Relaxed structures from a DFT study of the reaction O-H* + SiMe(OMe)3 → O-SiMe(OMe)2* + MeOH (first ligand exchange) on α-cristobalite SiO2(101) with 4.9 single silanols per nm²

They can include metastable forms and reference structures, such as a clean host or a free molecule. Learned potentials proposed many of the starting structures, and made any amorphous part.

A slab (C4H28O67Si33), relaxed in r2SCAN+rVV10 with the first 40 atoms held:
132
Lattice="12.8567 0 0 -2.0524 12.6918 0 0 0 27.5" pbc="T T F"
H 7.08 2.814 6
H 3.353 5.987 6
H -0.375 9.16 6
H 8.755 12.333 6
H 1.73 0.184 6.474
H 10.859 3.357 6.474
H 7.132 6.53 6.474
H 3.405 9.703 6.474
O 5.86 1.102 7.332
O 2.133 4.275 7.332
O 11.262 7.448 7.332
O 7.535 10.621 7.332
Si 6.589 2.542 7.355
Si 2.862 5.715 7.355
Si -0.866 8.888 7.355
Si 8.264 12.061 7.355
Si 2.254 0.295 7.843
O 9.267 0.518 7.773
Si 11.383 3.467 7.843
O 5.539 3.691 7.773
Si 7.656 6.64 7.843
O 1.812 6.864 7.773
Si 3.929 9.813 7.843
O 10.941 10.037 7.773
O 0 2.816 7.898
O 9.129 5.989 7.898
O 5.402 9.162 7.898
O 1.675 12.335 7.898
Si 5.232 0.017 8.345
O 2.383 1.84 8.29
Si 1.505 3.19 8.345
O 11.512 5.013 8.29
Si 10.634 6.363 8.345
O 7.785 8.186 8.29
Si 6.907 9.536 8.345
O 4.058 11.358 8.29
O 7.806 2.577 8.414
O 4.078 5.75 8.414
O 0.351 8.923 8.414
O 9.481 12.096 8.414
Si 9.103 1.72 8.849
Si 10.775 11.24 8.849
O 10.409 2.671 8.864
Si 5.379 4.893 8.852
O 6.681 5.848 8.863
Si 1.649 8.067 8.859
O 2.955 9.017 8.864
O -0.771 12.185 8.867
O 5.277 0.617 9.841
O 1.545 3.796 9.84
O 10.687 7.004 9.821
O 6.93 10.164 9.831
O 8.881 1.16 10.346
O 10.514 10.692 10.344
O 5.197 4.326 10.352
O 1.442 7.529 10.371
O 9.269 5.257 11.173
Si 10.016 6.691 11.245
O 5.468 8.487 11.23
Si 4.646 0.36 11.3
O 0.146 2.086 11.268
Si 0.92 3.51 11.297
Si 6.268 9.896 11.274
O 1.809 11.633 11.297
O 3.627 1.571 11.619
O -0.119 4.704 11.634
O 8.949 7.852 11.587
O 5.268 11.103 11.642
Si 9.411 1.331 11.864
Si 5.685 4.528 11.884
Si 1.91 7.696 11.915
Si 11.03 10.815 11.869
O 10.88 0.686 12.006
O -0.35 10.179 11.964
O 7.167 3.928 12.104
O 3.388 7.085 12.115
O 9.543 2.886 12.291
Si 8.718 4.27 12.343
O 5.78 6.092 12.282
O 5.802 0.369 12.429
Si 12.403 1.072 12.385
O 2.082 3.531 12.418
O 11.165 6.705 12.384
Si 4.93 7.461 12.37
O 1.993 9.242 12.388
O 7.438 9.859 12.394
Si 1.149 10.626 12.379
O -1.714 12.348 12.381
Si 8.746 8.976 12.73
O 8.392 0.556 12.843
Si 3.421 2.688 12.777
O 4.656 3.732 12.834
Si -0.372 5.84 12.756
O 0.878 6.863 12.848
O 10.025 9.96 12.809
Si 5.089 12.227 12.803
O 12.531 1.828 13.812
O 8.937 5.023 13.78
O 5.093 8.161 13.834
O 1.165 11.391 13.812
H 9.838 4.975 14.131
H 3.35 0.997 14.204
O 3.254 1.957 14.212
O -0.721 5.124 14.179
H 8.624 7.282 14.176
H 5.991 8.224 14.18
O 8.47 8.237 14.16
H -0.412 4.214 14.281
H 4.608 10.661 14.313
O 4.992 11.542 14.264
H 0.425 11.151 14.412
H 8.987 11.871 14.37
H -0.46 8.769 14.501
H -0.003 1.329 14.591
H 10.805 8.784 15.277
C -1.03 9.161 15.343
O -1.01 10.596 15.261
H 8.603 10.53 15.447
C 9.04 11.53 15.404
O 0.525 0.37 15.955
H 8.408 12.194 16
Si 10.755 11.524 16.068
H -0.575 8.837 16.28
H 2.54 0.106 16.447
H 1.961 1.778 16.356
C 1.703 0.771 16.673
O 10.82 10.988 17.607
H 1.51 0.749 17.747
H 8.893 11.131 18.385
C 9.921 11.416 18.622
H 9.963 12.502 18.758
H 10.213 10.936 19.554

A slab (C4H28O67Si33), relaxed in r2SCAN+rVV10 with the first 40 atoms held:
132
Lattice="12.8567 0 0 -2.0524 12.6918 0 0 0 27.5" pbc="T T F"
H 7.08 2.814 6
H 3.353 5.987 6
H -0.375 9.16 6
H 8.755 12.333 6
H 1.73 0.184 6.474
H 10.859 3.357 6.474
H 7.132 6.53 6.474
H 3.405 9.703 6.474
O 5.86 1.102 7.332
O 2.133 4.275 7.332
O 11.262 7.448 7.332
O 7.535 10.621 7.332
Si 6.589 2.542 7.355
Si 2.862 5.715 7.355
Si -0.866 8.888 7.355
Si 8.264 12.061 7.355
Si 2.254 0.295 7.843
O 9.267 0.518 7.773
Si 11.383 3.467 7.843
O 5.539 3.691 7.773
Si 7.656 6.64 7.843
O 1.812 6.864 7.773
Si 3.929 9.813 7.843
O 10.941 10.037 7.773
O 0 2.816 7.898
O 9.129 5.989 7.898
O 5.402 9.162 7.898
O 1.675 12.335 7.898
Si 5.232 0.017 8.345
O 2.383 1.84 8.29
Si 1.505 3.19 8.345
O 11.512 5.013 8.29
Si 10.634 6.363 8.345
O 7.785 8.186 8.29
Si 6.907 9.536 8.345
O 4.058 11.358 8.29
O 7.806 2.577 8.414
O 4.078 5.75 8.414
O 0.351 8.923 8.414
O 9.481 12.096 8.414
Si 9.103 1.72 8.849
Si 10.775 11.24 8.849
O 10.41 2.671 8.864
Si 5.379 4.893 8.852
O 6.681 5.848 8.863
Si 1.648 8.066 8.859
O 2.955 9.016 8.864
O -0.771 12.185 8.867
O 5.278 0.617 9.84
O 1.547 3.796 9.84
O 10.69 7.005 9.82
O 6.928 10.162 9.832
O 8.878 1.16 10.344
O 10.515 10.694 10.346
O 5.198 4.324 10.351
O 1.44 7.53 10.372
O 9.27 5.257 11.169
Si 10.019 6.69 11.244
O 5.466 8.489 11.235
Si 4.647 0.358 11.299
O 0.148 2.085 11.266
Si 0.922 3.509 11.297
Si 6.268 9.895 11.277
O 1.813 11.629 11.296
O 3.626 1.567 11.618
O -0.116 4.703 11.635
O 8.952 7.852 11.583
O 5.272 11.105 11.648
Si 9.412 1.332 11.861
Si 5.687 4.527 11.882
Si 1.909 7.695 11.916
Si 11.03 10.817 11.871
O 10.879 0.683 11.997
O -0.35 10.182 11.968
O 7.169 3.927 12.102
O 3.386 7.081 12.112
O 9.547 2.887 12.286
Si 8.72 4.27 12.339
O 5.78 6.091 12.278
O 5.802 0.369 12.429
Si 12.4 1.074 12.382
O 2.083 3.527 12.42
O 11.166 6.702 12.384
Si 4.928 7.458 12.372
O 1.992 9.24 12.392
O 7.439 9.854 12.396
Si 1.151 10.626 12.38
O -1.716 12.35 12.384
Si 8.748 8.973 12.73
O 8.394 0.561 12.844
Si 3.424 2.685 12.776
O 4.658 3.73 12.831
Si -0.371 5.838 12.757
O 10.026 9.96 12.81
Si 5.092 12.232 12.806
O 0.877 6.862 12.85
O 12.521 1.837 13.806
O 8.94 5.024 13.776
O 5.083 8.149 13.839
O 1.172 11.394 13.811
H 9.842 4.977 14.126
H 3.371 0.995 14.206
O 3.264 1.955 14.212
O -0.72 5.118 14.179
H 8.624 7.271 14.166
H 5.978 8.229 14.186
O 8.48 8.228 14.158
H -0.421 4.204 14.274
H 4.556 10.707 14.341
O 5.001 11.557 14.272
H 0.428 11.175 14.413
H 8.949 11.824 14.398
H -0.064 1.328 14.6
H -0.349 8.818 14.569
H 10.861 8.792 15.221
O -1.005 10.631 15.278
C -0.992 9.196 15.365
C 9.016 11.47 15.427
H 8.618 10.453 15.455
O 0.436 0.393 15.967
H 8.359 12.1 16.033
Si 10.731 11.526 16.087
H 1.933 1.776 16.199
H -0.6 8.885 16.334
H 2.388 0.132 16.678
C 1.583 0.871 16.689
O 10.824 10.996 17.628
H 1.305 1.083 17.722
H 8.911 10.954 18.446
C 9.9 11.377 18.639
H 9.811 12.466 18.71
H 10.266 10.994 19.591

A slab (C4H28O67Si33), relaxed in r2SCAN+rVV10 with the first 40 atoms held:
132
Lattice="12.8567 0 0 -2.0524 12.6918 0 0 0 27.5" pbc="T T F"
H 7.08 2.814 6
H 3.353 5.987 6
H -0.375 9.16 6
H 8.755 12.333 6
H 1.73 0.184 6.474
H 10.859 3.357 6.474
H 7.132 6.53 6.474
H 3.405 9.703 6.474
O 5.86 1.102 7.332
O 2.133 4.275 7.332
O 11.262 7.448 7.332
O 7.535 10.621 7.332
Si 6.589 2.542 7.355
Si 2.862 5.715 7.355
Si -0.866 8.888 7.355
Si 8.264 12.061 7.355
Si 2.254 0.294 7.843
O 9.266 0.518 7.774
Si 11.383 3.467 7.843
O 5.539 3.691 7.774
Si 7.656 6.64 7.843
O 1.812 6.864 7.774
Si 3.929 9.813 7.843
O 10.942 10.037 7.774
O 0 2.816 7.898
O 9.129 5.989 7.898
O 5.402 9.162 7.898
O 1.675 12.335 7.898
Si 5.232 0.017 8.345
O 2.383 1.84 8.29
Si 1.505 3.19 8.345
O 11.512 5.013 8.29
Si 10.634 6.363 8.345
O 7.785 8.186 8.29
Si 6.907 9.536 8.345
O 4.058 11.358 8.29
O 7.806 2.577 8.414
O 4.078 5.75 8.414
O 0.351 8.923 8.414
O 9.48 12.096 8.414
Si 9.101 1.72 8.846
O 10.409 2.669 8.866
Si 5.379 4.892 8.852
O 6.68 5.85 8.862
Si 1.647 8.062 8.853
O 2.952 9.015 8.865
Si 10.779 11.24 8.851
O -0.773 12.192 8.866
O 5.241 0.654 9.828
O 1.564 3.815 9.83
O 10.682 7.008 9.822
O 6.929 10.153 9.84
O 8.863 1.15 10.336
O 5.211 4.311 10.347
O 1.426 7.476 10.344
O 10.57 10.683 10.354
O 0.146 2.129 11.248
O 9.273 5.286 11.2
Si 4.634 0.391 11.299
Si 0.935 3.543 11.285
Si 10.031 6.714 11.26
O 5.477 8.507 11.281
Si 6.282 9.909 11.297
O 1.837 11.642 11.278
O -0.105 4.737 11.613
O 8.991 7.896 11.618
O 3.596 1.567 11.685
O 5.3 11.13 11.666
Si 9.427 1.324 11.839
O 10.894 0.662 11.942
Si 5.709 4.524 11.875
Si 1.94 7.652 11.869
Si 11.085 10.854 11.878
O 3.405 7.005 12.039
O -0.301 10.216 12.045
O 7.187 3.912 12.102
O 5.819 6.091 12.249
Si 12.403 1.092 12.331
O 9.572 2.882 12.251
Si 8.737 4.262 12.344
O 2.061 9.208 12.271
O -1.659 12.404 12.329
O 5.831 0.428 12.381
O 2.079 3.55 12.421
O 11.188 6.726 12.392
Si 4.925 7.432 12.368
O 7.455 9.871 12.42
Si 1.241 10.598 12.363
Si 3.424 2.723 12.817
O 4.674 3.747 12.831
Si -0.35 5.857 12.751
O 0.906 6.872 12.849
Si 8.794 9.029 12.754
O 10.047 10.049 12.829
Si 5.09 12.276 12.798
O 8.44 0.55 12.855
O 12.484 1.839 13.775
O 8.961 4.971 13.801
O 1.442 11.272 13.823
O 4.978 8.053 13.864
H 9.873 4.957 14.124
H -0.384 4.209 14.247
O -0.693 5.121 14.167
H 8.625 7.362 14.228
O 8.6 8.326 14.212
H 5.794 8.459 14.168
O 3.324 2.119 14.308
O 4.917 11.643 14.278
H 12.286 1.229 14.515
H 2.81 1.322 14.484
H 0.705 11.144 14.452
H 4.029 11.344 14.499
H -0.406 8.845 14.58
H 8.142 12.196 14.641
O -0.803 10.74 15.244
H 10.843 9.038 15.294
H 8.857 10.734 15.343
C -0.964 9.322 15.385
C 8.719 11.809 15.479
O 9.981 12.494 15.513
O 1.63 0.428 16.073
Si -1.495 11.896 16.172
H -0.565 8.988 16.345
H 0.613 2.224 16.368
H 8.172 11.993 16.406
H 2.359 2.239 16.671
C 1.449 1.656 16.784
H 1.267 1.468 17.845
H 10.335 10.431 17.857
C -1.823 11.271 17.878
H -0.905 10.928 18.357
H 10.59 12.046 18.506

A slab (H16O64Si32), relaxed in r2SCAN+rVV10 with the first 40 atoms held:
112
Lattice="12.8567 0 0 -2.0524 12.6918 0 0 0 27.5" pbc="T T F"
H 7.08 2.814 6
H 3.353 5.987 6
H -0.375 9.16 6
H 8.755 12.333 6
H 1.73 0.184 6.474
H 10.859 3.357 6.474
H 7.132 6.53 6.474
H 3.405 9.703 6.474
O 5.86 1.102 7.332
O 2.133 4.275 7.332
O 11.262 7.448 7.332
O 7.535 10.621 7.332
Si 6.589 2.542 7.355
Si 2.862 5.715 7.355
Si -0.866 8.888 7.355
Si 8.264 12.061 7.355
Si 2.254 0.294 7.843
O 9.266 0.518 7.774
Si 11.383 3.467 7.843
O 5.539 3.691 7.774
Si 7.656 6.64 7.843
O 1.812 6.864 7.774
Si 3.929 9.813 7.843
O 10.942 10.037 7.774
O 0 2.816 7.898
O 9.129 5.989 7.898
O 5.402 9.162 7.898
O 1.675 12.335 7.898
Si 5.232 0.017 8.345
O 2.383 1.84 8.29
Si 1.505 3.19 8.345
O 11.512 5.013 8.29
Si 10.634 6.363 8.345
O 7.785 8.186 8.29
Si 6.907 9.536 8.345
O 4.058 11.358 8.29
O 7.806 2.577 8.414
O 4.078 5.75 8.414
O 0.351 8.923 8.414
O 9.48 12.096 8.414
Si 1.645 8.064 8.849
Si 9.106 1.72 8.855
O 10.408 2.674 8.864
Si 5.377 4.893 8.855
O 6.68 5.848 8.865
O 2.954 9.014 8.866
Si 10.782 11.239 8.853
O -0.774 12.196 8.863
O 5.26 0.654 9.826
O 1.538 3.835 9.82
O 10.656 7.006 9.822
O 6.93 10.141 9.842
O 1.4 7.489 10.337
O 8.918 1.159 10.359
O 5.18 4.337 10.361
O 10.604 10.673 10.354
O 0.077 2.158 11.211
O 9.19 5.346 11.227
O 1.788 11.647 11.237
Si 4.598 0.387 11.268
Si 0.86 3.575 11.254
Si 9.985 6.76 11.263
O 5.458 8.52 11.306
Si 6.286 9.915 11.302
O 3.562 1.579 11.606
O -0.164 4.774 11.589
O 8.976 7.969 11.606
O 5.287 11.145 11.62
Si 9.394 1.373 11.894
Si 5.644 4.52 11.902
Si 1.904 7.662 11.863
Si 11.08 10.885 11.889
O 3.372 7.011 12.014
O 10.867 0.765 12.137
O 7.125 3.928 12.131
O -0.304 10.275 12.134
O 9.504 2.939 12.277
O 5.734 6.076 12.339
O 2.052 9.218 12.269
O -1.66 12.452 12.268
O 5.757 0.421 12.396
Si 12.416 1.136 12.366
O 2.017 3.582 12.385
Si 8.668 4.316 12.372
O 11.147 6.758 12.387
Si 4.884 7.449 12.371
O 7.441 9.916 12.43
Si 1.249 10.616 12.376
Si 3.33 2.709 12.745
Si -0.399 5.885 12.746
O 8.346 0.59 12.846
O 4.605 3.701 12.835
O 0.876 6.878 12.837
Si 8.786 9.075 12.783
O 10.024 10.115 12.83
Si 5.036 12.269 12.759
O -0.213 1.851 13.816
O 8.866 5.026 13.828
O 5.01 8.185 13.821
O 1.489 11.302 13.836
H 0.686 1.794 14.168
O 2.974 1.995 14.165
H 9.767 5.02 14.18
O -0.742 5.145 14.155
H 8.58 7.396 14.234
O 8.641 8.357 14.223
H 2.396 11.263 14.169
O 4.69 11.555 14.181
H 3.344 1.121 14.329
H -0.439 4.235 14.26
H 5.151 10.734 14.384
H 4.955 7.642 14.61

A slab (C3H24O66Si33), relaxed in r2SCAN+rVV10 with the first 40 atoms held:
126
Lattice="12.8567 0 0 -2.0524 12.6918 0 0 0 27.5" pbc="T T F"
H 7.08 2.814 6
H 3.353 5.987 6
H -0.375 9.16 6
H 8.755 12.333 6
H 1.73 0.184 6.474
H 10.859 3.357 6.474
H 7.132 6.53 6.474
H 3.405 9.703 6.474
O 5.86 1.102 7.332
O 2.133 4.275 7.332
O 11.262 7.448 7.332
O 7.535 10.621 7.332
Si 6.589 2.542 7.355
Si 2.862 5.715 7.355
Si -0.866 8.888 7.355
Si 8.264 12.061 7.355
Si 2.254 0.295 7.843
O 9.267 0.518 7.773
Si 11.383 3.467 7.843
O 5.539 3.691 7.773
Si 7.656 6.64 7.843
O 1.812 6.864 7.773
Si 3.929 9.813 7.843
O 10.941 10.037 7.773
O 0 2.816 7.898
O 9.129 5.989 7.898
O 5.402 9.162 7.898
O 1.675 12.335 7.898
Si 5.232 0.017 8.345
O 2.383 1.84 8.29
Si 1.505 3.19 8.345
O 11.512 5.013 8.29
Si 10.634 6.363 8.345
O 7.785 8.186 8.29
Si 6.907 9.536 8.345
O 4.058 11.358 8.29
O 7.806 2.577 8.414
O 4.078 5.75 8.414
O 0.351 8.923 8.414
O 9.481 12.096 8.414
Si 10.772 11.237 8.846
Si 9.11 1.721 8.851
O 10.408 2.68 8.862
Si 5.378 4.89 8.852
O 6.679 5.847 8.864
Si 1.651 8.065 8.855
O 2.952 9.022 8.864
O -0.773 12.183 8.868
O 5.245 0.618 9.848
O 1.536 3.842 9.816
O 10.682 7.012 9.818
O 6.917 10.174 9.826
O 5.191 4.296 10.343
O 10.49 10.665 10.328
O 8.957 1.156 10.354
O 1.472 7.501 10.362
O 0.168 2.114 11.234
O 9.22 5.333 11.195
Si 4.626 0.387 11.322
Si 0.896 3.561 11.262
Si 10.008 6.746 11.252
O 5.477 8.533 11.275
Si 6.275 9.944 11.286
O 1.763 11.673 11.324
O -0.16 4.734 11.612
O 8.984 7.941 11.593
O 5.284 11.16 11.649
O 3.623 1.605 11.675
Si 11.041 10.819 11.837
Si 9.451 1.379 11.882
Si 5.69 4.519 11.868
Si 1.94 7.68 11.902
O -0.35 10.149 11.902
O 10.923 0.768 12.137
O 7.166 3.909 12.101
O 5.807 6.09 12.208
O 3.417 7.087 12.151
O 9.571 2.948 12.255
Si 8.706 4.305 12.343
O 2.017 9.237 12.34
Si 1.134 10.59 12.343
O -1.643 12.369 12.261
O 5.788 0.38 12.445
Si 12.483 1.087 12.374
O 2.068 3.624 12.369
O 11.162 6.742 12.386
Si 4.97 7.459 12.382
O 7.46 9.938 12.386
Si -0.38 5.87 12.745
Si 8.758 9.054 12.749
O 8.394 0.629 12.832
Si 3.376 2.764 12.785
O 4.66 3.75 12.849
O 0.895 6.863 12.836
O 10.044 10.035 12.843
Si 5.106 12.279 12.817
O -0.112 1.767 13.834
O 8.909 5.023 13.799
O 1.078 11.226 13.825
O 5.181 8.063 13.874
H 0.815 1.79 14.119
H 6.09 8.248 14.145
O 2.977 2.14 14.223
H 9.806 4.973 14.155
O -0.721 5.161 14.173
H 8.667 7.379 14.226
O 8.421 8.31 14.158
H -0.376 4.271 14.31
O 5.071 11.646 14.293
H 3.533 1.437 14.624
H 4.39 11.015 14.578
H 1.954 8.513 15.085
Si 1.671 11.348 15.324
O 4.365 0.161 15.402
O 2.925 10.314 15.533
H 3.634 8.394 15.626
C 2.695 8.917 15.78
H 5.906 1.399 15.93
C 5.304 0.614 16.384
H -0.131 10.098 16.44
H -0.457 11.828 16.414
C 0.328 11.081 16.553
H 3.91 12.493 16.689
H 2.346 8.773 16.805
H 4.772 1.014 17.249
H 0.699 11.167 17.576

A slab (C3H24O66Si33), relaxed in r2SCAN+rVV10 with the first 40 atoms held:
126
Lattice="12.8567 0 0 -2.0524 12.6918 0 0 0 27.5" pbc="T T F"
H 7.08 2.814 6
H 3.353 5.987 6
H -0.375 9.16 6
H 8.755 12.333 6
H 1.73 0.184 6.474
H 10.859 3.357 6.474
H 7.132 6.53 6.474
H 3.405 9.703 6.474
O 5.86 1.102 7.332
O 2.133 4.275 7.332
O 11.262 7.448 7.332
O 7.535 10.621 7.332
Si 6.589 2.542 7.355
Si 2.862 5.715 7.355
Si -0.866 8.888 7.355
Si 8.264 12.061 7.355
Si 2.254 0.295 7.843
O 9.267 0.518 7.773
Si 11.383 3.467 7.843
O 5.539 3.691 7.773
Si 7.656 6.64 7.843
O 1.812 6.864 7.773
Si 3.929 9.813 7.843
O 10.941 10.037 7.773
O 0 2.816 7.898
O 9.129 5.989 7.898
O 5.402 9.162 7.898
O 1.675 12.335 7.898
Si 5.232 0.017 8.345
O 2.383 1.84 8.29
Si 1.505 3.19 8.345
O 11.512 5.013 8.29
Si 10.634 6.363 8.345
O 7.785 8.186 8.29
Si 6.907 9.536 8.345
O 4.058 11.358 8.29
O 7.806 2.577 8.414
O 4.078 5.75 8.414
O 0.351 8.923 8.414
O 9.481 12.096 8.414
Si 10.773 11.238 8.847
Si 9.109 1.721 8.852
O 10.408 2.679 8.863
Si 5.378 4.892 8.855
O 6.681 5.847 8.863
Si 1.65 8.065 8.855
O 2.952 9.021 8.864
O -0.773 12.185 8.867
O 5.235 0.619 9.846
O 1.534 3.838 9.818
O 10.672 7.01 9.82
O 6.94 10.177 9.822
O 10.502 10.667 10.332
O 8.947 1.155 10.357
O 5.193 4.328 10.358
O 1.464 7.498 10.359
O 0.153 2.115 11.231
O 9.218 5.327 11.208
O 5.473 8.518 11.227
Si 4.614 0.397 11.321
Si 0.886 3.561 11.262
Si 10.001 6.744 11.255
Si 6.272 9.929 11.262
O 1.756 11.681 11.344
O -0.171 4.736 11.605
O 8.972 7.939 11.595
O 5.27 11.142 11.605
O 3.617 1.619 11.67
Si 11.039 10.823 11.847
Si 9.433 1.369 11.888
Si 5.677 4.539 11.891
Si 1.928 7.682 11.9
O -0.352 10.161 11.939
O 10.909 0.767 12.142
O 7.152 3.93 12.127
O 3.412 7.097 12.139
O 9.538 2.934 12.273
O 5.796 6.108 12.267
O 2.017 9.238 12.33
O -1.658 12.374 12.273
O 5.798 0.408 12.423
Si 12.468 1.093 12.375
O 2.05 3.62 12.377
Si 8.698 4.307 12.362
O 11.157 6.748 12.386
Si 4.957 7.482 12.368
O 7.432 9.928 12.39
Si 1.14 10.594 12.373
Si -0.388 5.87 12.743
Si 8.743 9.053 12.748
O 8.384 0.59 12.833
Si 3.364 2.766 12.792
O 0.891 6.856 12.83
O 10.022 10.042 12.839
Si 5.081 12.257 12.77
O 4.64 3.764 12.856
O -0.13 1.779 13.833
O 8.92 5.023 13.814
O 5.178 8.187 13.827
O 1.127 11.213 13.851
H 0.796 1.796 14.123
O 2.973 2.127 14.224
H 9.823 4.973 14.16
O -0.741 5.155 14.164
H 6.084 8.152 14.167
O 8.392 8.315 14.158
H 5.038 10.574 14.228
O 4.91 11.528 14.21
H -0.381 4.274 14.313
H 8.707 7.41 14.266
H 3.523 1.413 14.623
H 3.215 9.52 15.144
H -1.285 12.027 15.169
O 4.33 0.161 15.421
Si 1.594 11.347 15.402
C 2.686 9.984 15.977
H 1.511 0.558 16.23
C -0.835 12.198 16.151
H 6.171 0.156 16.366
H 5.286 1.697 16.374
O 0.279 11.338 16.36
C 5.188 0.616 16.47
H 2.081 9.216 16.46
H 3.431 10.328 16.697
H -1.576 11.982 16.919
H 4.768 0.386 17.453

A slab (C3H24O66Si33), relaxed in r2SCAN+rVV10 with the first 40 atoms held:
126
Lattice="12.8567 0 0 -2.0524 12.6918 0 0 0 27.5" pbc="T T F"
H 7.08 2.814 6
H 3.353 5.987 6
H -0.375 9.16 6
H 8.755 12.333 6
H 1.73 0.184 6.474
H 10.859 3.357 6.474
H 7.132 6.53 6.474
H 3.405 9.703 6.474
O 5.86 1.102 7.332
O 2.133 4.275 7.332
O 11.262 7.448 7.332
O 7.535 10.621 7.332
Si 6.589 2.542 7.355
Si 2.862 5.715 7.355
Si -0.866 8.888 7.355
Si 8.264 12.061 7.355
Si 2.254 0.295 7.843
O 9.267 0.518 7.773
Si 11.383 3.467 7.843
O 5.539 3.691 7.773
Si 7.656 6.64 7.843
O 1.812 6.864 7.773
Si 3.929 9.813 7.843
O 10.941 10.037 7.773
O 0 2.816 7.898
O 9.129 5.989 7.898
O 5.402 9.162 7.898
O 1.675 12.335 7.898
Si 5.232 0.017 8.345
O 2.383 1.84 8.29
Si 1.505 3.19 8.345
O 11.512 5.013 8.29
Si 10.634 6.363 8.345
O 7.785 8.186 8.29
Si 6.907 9.536 8.345
O 4.058 11.358 8.29
O 7.806 2.577 8.414
O 4.078 5.75 8.414
O 0.351 8.923 8.414
O 9.481 12.096 8.414
Si 10.773 11.237 8.847
Si 9.109 1.72 8.852
O 10.408 2.679 8.863
Si 5.378 4.892 8.855
O 6.68 5.848 8.863
Si 1.65 8.065 8.855
O 2.953 9.021 8.864
O -0.773 12.185 8.867
O 5.236 0.622 9.845
O 1.532 3.838 9.818
O 10.67 7.01 9.82
O 6.938 10.178 9.822
O 10.503 10.664 10.331
O 8.947 1.149 10.354
O 5.196 4.326 10.358
O 1.464 7.499 10.358
O 0.148 2.119 11.233
O 9.215 5.33 11.212
O 5.478 8.517 11.231
Si 4.614 0.397 11.32
Si 0.885 3.563 11.264
Si 9.999 6.746 11.256
Si 6.273 9.93 11.264
O 1.76 11.68 11.337
O -0.169 4.74 11.607
O 8.973 7.943 11.597
O 5.268 11.141 11.61
O 3.614 1.617 11.668
Si 11.043 10.822 11.844
Si 9.435 1.366 11.886
Si 5.679 4.536 11.892
Si 1.931 7.683 11.899
O -0.348 10.161 11.936
O 10.909 0.762 12.141
O 7.154 3.928 12.131
O 3.414 7.096 12.135
O 9.542 2.933 12.262
O 5.797 6.105 12.268
O 2.022 9.239 12.327
O -1.653 12.375 12.265
O 5.797 0.411 12.422
Si 12.468 1.091 12.374
O 2.05 3.618 12.378
Si 8.701 4.304 12.363
O 11.157 6.752 12.386
Si 4.959 7.479 12.369
O 7.435 9.933 12.39
Si 1.144 10.595 12.368
Si -0.387 5.876 12.743
Si 8.745 9.058 12.749
O 8.383 0.591 12.831
Si 3.363 2.763 12.791
O 0.893 6.86 12.83
O 10.026 10.044 12.838
Si 5.08 12.26 12.772
O 4.64 3.76 12.854
O -0.129 1.77 13.834
O 8.929 5.009 13.818
O 5.177 8.181 13.83
O 1.133 11.221 13.845
H 0.798 1.79 14.121
O 2.973 2.124 14.223
H 9.834 4.963 14.157
O -0.746 5.166 14.166
H 6.081 8.142 14.174
O 8.392 8.327 14.161
H 5.05 10.587 14.242
O 4.903 11.538 14.215
H -0.362 4.299 14.335
H 8.73 7.433 14.289
H 3.523 1.411 14.625
H -1.289 12.021 15.142
H 3.224 9.532 15.154
O 4.32 0.16 15.433
Si 1.584 11.346 15.401
C 2.671 9.981 15.98
C -0.853 12.189 16.131
H 1.488 0.549 16.218
O 0.262 11.332 16.348
H 6.132 0.166 16.433
H 5.227 1.696 16.434
H 2.057 9.202 16.436
C 5.14 0.613 16.512
H 3.393 10.318 16.725
H -1.603 11.966 16.888
H 4.693 0.363 17.478
